Relaxed crystal structures

Ba2CoNbO6 (I4/mmm), relaxed in r2SCAN:
{"group": "I4/mmm", "cell": {"a": 5.828, "c": 7.864}, "sites": [["Ba", "4d", 0, 0.5, 0.25], ["Co", "2a", 0, 0, 0], ["Nb", "2b", 0, 0, 0.5], ["O", "4e", 0, 0, 0.24], ["O", "8h", 0.26, 0.26, 0]]}

Na2BiNbO6 (R3), relaxed in r2SCAN:
{"group": "R3", "cell": {"a": 5.492, "c": 15.581}, "sites": [["Na", "3a", 0, 0, 0.358], ["Na", "3a", 0, 0, 0.6389], ["Bi", "3a", 0, 0, 0.1486], ["Nb", "3a", 0, 0, 0.8487], ["O", "9b", 0.3294, 0.0565, 0.2382], ["O", "9b", 0.7007, 0.9669, 0.7579]]}

Sr2CoNbO6 (Fm-3m), relaxed in r2SCAN:
{"group": "Fm-3m", "cell": {"a": 7.764}, "sites": [["Sr", "8c", 0.25, 0.25, 0.25], ["Co", "4a", 0, 0, 0], ["Nb", "4b", 0.5, 0.5, 0.5], ["O", "24e", 0.2458, 0, 0]]}

K2BiNbO6 (Fm-3m), relaxed in r2SCAN:
{"group": "Fm-3m", "cell": {"a": 8.152}, "sites": [["K", "8c", 0.25, 0.25, 0.25], ["Bi", "4a", 0, 0, 0], ["Nb", "4b", 0.5, 0.5, 0.5], ["O", "24e", 0.2569, 0, 0]]}

NbSbO5 (P21/c), relaxed in r2SCAN:
{"group": "P2_1/n", "cell": {"a": 12.918, "b": 4.827, "c": 5.482, "beta": 103.31}, "sites": [["Nb", "4e", 0.1291, 0.255, 0.2687], ["Sb", "4e", 0.6482, 0.7487, 0.288], ["O", "4e", -0.0046, 0.0975, 0.2505], ["O", "4e", 0.1063, 0.432, -0.0347], ["O", "4e", 0.6094, -0.0615, -0.0308], ["O", "4e", 0.2983, 0.4236, 0.3767], ["O", "4e", 0.7956, 0.9291, 0.376]]}

NbSbO5 (Cc), relaxed in r2SCAN:
{"group": "Cc", "cell": {"a": 12.948, "b": 4.82, "c": 5.455, "beta": 103.69}, "sites": [["Nb", "4a", 0.133, 0.241, 0.265], ["Sb", "4a", 0.8553, 0.743, 0.7231], ["O", "4a", 1.0001, 0.1003, 0.2614], ["O", "4a", 0.1119, 0.4368, 0.9721], ["O", "4a", 0.8991, 0.5746, 0.0501], ["O", "4a", 0.2987, 0.4256, 0.3831], ["O", "4a", 0.7051, 0.5781, 0.6332]]}

CsNbTeO6 (Imma), relaxed in PBEsol:
{"group": "Imma", "cell": {"a": 7.362, "b": 7.253, "c": 10.351}, "sites": [["Cs", "4e", 0, 0.25, 0.62], ["Te", "4a", 0, 0, 0], ["Nb", "4c", 0.25, 0.25, 0.25], ["O", "4e", 0, 0.25, 0.9275], ["O", "4e", 0, 0.25, 0.3114], ["O", "16j", 0.1869, 0.0565, 0.1223]]}

NbSbO5 (P21/c), relaxed in PBEsol:
{"group": "P2_1/n", "cell": {"a": 12.915, "b": 4.829, "c": 5.481, "beta": 103.3}, "sites": [["Nb", "4e", 0.13, 0.2558, 0.2697], ["Sb", "4e", 0.6477, 0.7468, 0.2878], ["O", "4e", 0.9964, 0.0964, 0.2507], ["O", "4e", 0.1067, 0.4329, 0.9662], ["O", "4e", 0.6091, 0.9375, 0.968], ["O", "4e", 0.2978, 0.4254, 0.3751], ["O", "4e", 0.796, 0.9261, 0.3772]]}

RbNbTeO6 (Ima2), relaxed in r2SCAN:
{"group": "Ima2", "cell": {"a": 7.202, "b": 10.257, "c": 7.39}, "sites": [["Rb", "4b", 0.25, 0.625, 0.005], ["Te", "4a", 0, 0, -0.0153], ["Nb", "4b", 0.25, 0.2428, 0.254], ["O", "4b", 0.25, 0.9291, -0.0157], ["O", "4b", 0.25, 0.3172, -0.0112], ["O", "8c", 0.0545, 0.122, 0.1704], ["O", "8c", 0.055, 0.1232, 0.8013]]}

KNbTeO6 (Ima2), relaxed in r2SCAN:
{"group": "Ima2", "cell": {"a": 7.205, "b": 10.176, "c": 7.445}, "sites": [["K", "4b", 0.25, 0.1338, 0], ["Nb", "4b", 0.25, 0.7398, 0.1964], ["Te", "4a", 0, 0, 0.422], ["O", "4b", 0.25, 0.0725, 0.4176], ["O", "4b", 0.25, 0.6803, 0.4268], ["O", "8c", 0.054, 0.623, 0.1052], ["O", "8c", 0.0555, 0.6233, 0.7387]]}

KNbTeO6 (P41), relaxed in r2SCAN:
{"group": "P4_1", "cell": {"a": 7.274, "c": 10.295}, "sites": [["K", "4a", 0.769, 0.3055, 0.645], ["Nb", "4a", 1.0044, 0.2494, -0.0122], ["Te", "4a", 0.5043, 0.2533, -0.0168], ["O", "4a", 0.7481, 0.2576, 0.9179], ["O", "4a", 0.7312, 0.2607, 0.2983], ["O", "4a", 0.9402, 0.0658, 0.113], ["O", "4a", 0.5547, 0.4568, 0.1033], ["O", "4a", 0.933, 0.4475, 0.111], ["O", "4a", 0.558, 0.0667, 0.1045]]}

KNbTeO6 (P312), relaxed in r2SCAN:
{"group": "P312", "cell": {"a": 5.304, "c": 5.864}, "sites": [["K", "1a", 0, 0, 0], ["Nb", "1d", "1/3", "2/3", 0.5], ["Te", "1f", "2/3", "1/3", 0.5], ["O", "6l", 0.3963, 0.01, 0.3145]]}
